Relaxed crystal structures

Cr5GaGe2 (I4/mcm), relaxed in r2SCAN:
{"group": "I4/mcm", "cell": {"a": 9.808, "c": 4.877}, "sites": [["Cr", "4b", 0, 0.5, 0.25], ["Cr", "16k", 0.0759, 0.2331, 0], ["Ga", "4a", 0, 0, 0.25], ["Ge", "8h", 0.1669, 0.6669, 0]]}

Cr5GaGe2 (I4/mcm), no spin, relaxed in r2SCAN:
{"group": "I4/mcm", "cell": {"a": 9.258, "c": 4.649}, "sites": [["Cr", "4b", 0, 0.5, 0.25], ["Cr", "16k", 0.0798, 0.2393, 0], ["Ga", "4a", 0, 0, 0.25], ["Ge", "8h", 0.1664, 0.6664, 0]]}

Cr5GaSi2 (I4/mcm), relaxed in r2SCAN:
{"group": "I4/mcm", "cell": {"a": 9.403, "c": 4.706}, "sites": [["Cr", "4b", 0, 0.5, 0.25], ["Cr", "16k", 0.0794, 0.2346, 0], ["Ga", "4a", 0, 0, 0.25], ["Si", "8h", 0.1624, 0.6624, 0]]}

MoCr4GaSi2 (I4/mcm), relaxed in r2SCAN:
{"group": "I4/mcm", "cell": {"a": 9.506, "c": 4.906}, "sites": [["Mo", "4b", 0, 0.5, 0.25], ["Cr", "16k", 0.0766, 0.2314, 0], ["Ga", "4a", 0, 0, 0.25], ["Si", "8h", 0.1688, 0.6688, 0]]}

Cr4CoGaGe2 (I4/mcm), relaxed in r2SCAN:
{"group": "I4/mcm", "cell": {"a": 9.704, "c": 4.775}, "sites": [["Co", "4b", 0, 0.5, 0.25], ["Cr", "16k", 0.0818, 0.2306, 0], ["Ga", "4a", 0, 0, 0.25], ["Ge", "8h", 0.1575, 0.6575, 0]]}

Cr4FeGaSi2 (I4/mcm), relaxed in r2SCAN:
{"group": "I4/mcm", "cell": {"a": 9.374, "c": 4.74}, "sites": [["Fe", "4b", 0, 0.5, 0.25], ["Cr", "16k", 0.0814, 0.2337, 0], ["Ga", "4a", 0, 0, 0.25], ["Si", "8h", 0.1598, 0.6598, 0]]}

Cr4CoGaSi2 (I4/mcm), relaxed in r2SCAN:
{"group": "I4/mcm", "cell": {"a": 9.29, "c": 4.788}, "sites": [["Co", "4b", 0, 0.5, 0.25], ["Cr", "16k", 0.0857, 0.2308, 0], ["Ga", "4a", 0, 0, 0.25], ["Si", "8h", 0.1516, 0.6516, 0]]}

Cr4MnGaSi2 (I4/mcm), relaxed in r2SCAN:
{"group": "I4/mcm", "cell": {"a": 9.418, "c": 4.781}, "sites": [["Mn", "4b", 0, 0.5, 0.25], ["Cr", "16k", 0.0826, 0.2326, 0], ["Ga", "4a", 0, 0, 0.25], ["Si", "8h", 0.1584, 0.6584, 0]]}

Cr5Ga2Si (I4/mcm), relaxed in r2SCAN:
{"group": "I4/mcm", "cell": {"a": 9.743, "c": 4.726}, "sites": [["Cr", "4b", 0, 0.5, 0.25], ["Cr", "16k", 0.0747, 0.2237, 0], ["Si", "4a", 0, 0, 0.25], ["Ga", "8h", 0.1682, 0.6682, 0]]}

VCr4GaGe2 (I4/mcm), relaxed in r2SCAN:
{"group": "I4/mcm", "cell": {"a": 9.759, "c": 4.829}, "sites": [["V", "4b", 0, 0.5, 0.25], ["Cr", "16k", 0.0811, 0.2313, 0], ["Ga", "4a", 0, 0, 0.25], ["Ge", "8h", 0.1605, 0.6605, 0]]}

Cr4BeGaSi2 (I4/mcm), relaxed in r2SCAN:
{"group": "I4/mcm", "cell": {"a": 9.282, "c": 4.649}, "sites": [["Be", "4b", 0, 0.5, 0.25], ["Cr", "16k", 0.0792, 0.2402, 0], ["Ga", "4a", 0, 0, 0.25], ["Si", "8h", 0.1608, 0.6608, 0]]}

VCr4GaSi2 (I4/mcm), relaxed in r2SCAN:
{"group": "I4/mcm", "cell": {"a": 9.516, "c": 4.741}, "sites": [["V", "4b", 0, 0.5, 0.25], ["Cr", "16k", 0.0815, 0.2333, 0], ["Ga", "4a", 0, 0, 0.25], ["Si", "8h", 0.1617, 0.6617, 0]]}

Cr4FeGaSi2 (I4/mcm), relaxed in PBEsol:
{"group": "I4/mcm", "cell": {"a": 9.012, "c": 4.603}, "sites": [["Fe", "4b", 0, 0.5, 0.25], ["Cr", "16k", 0.083, 0.2375, 0], ["Ga", "4a", 0, 0, 0.25], ["Si", "8h", 0.1616, 0.6616, 0]]}
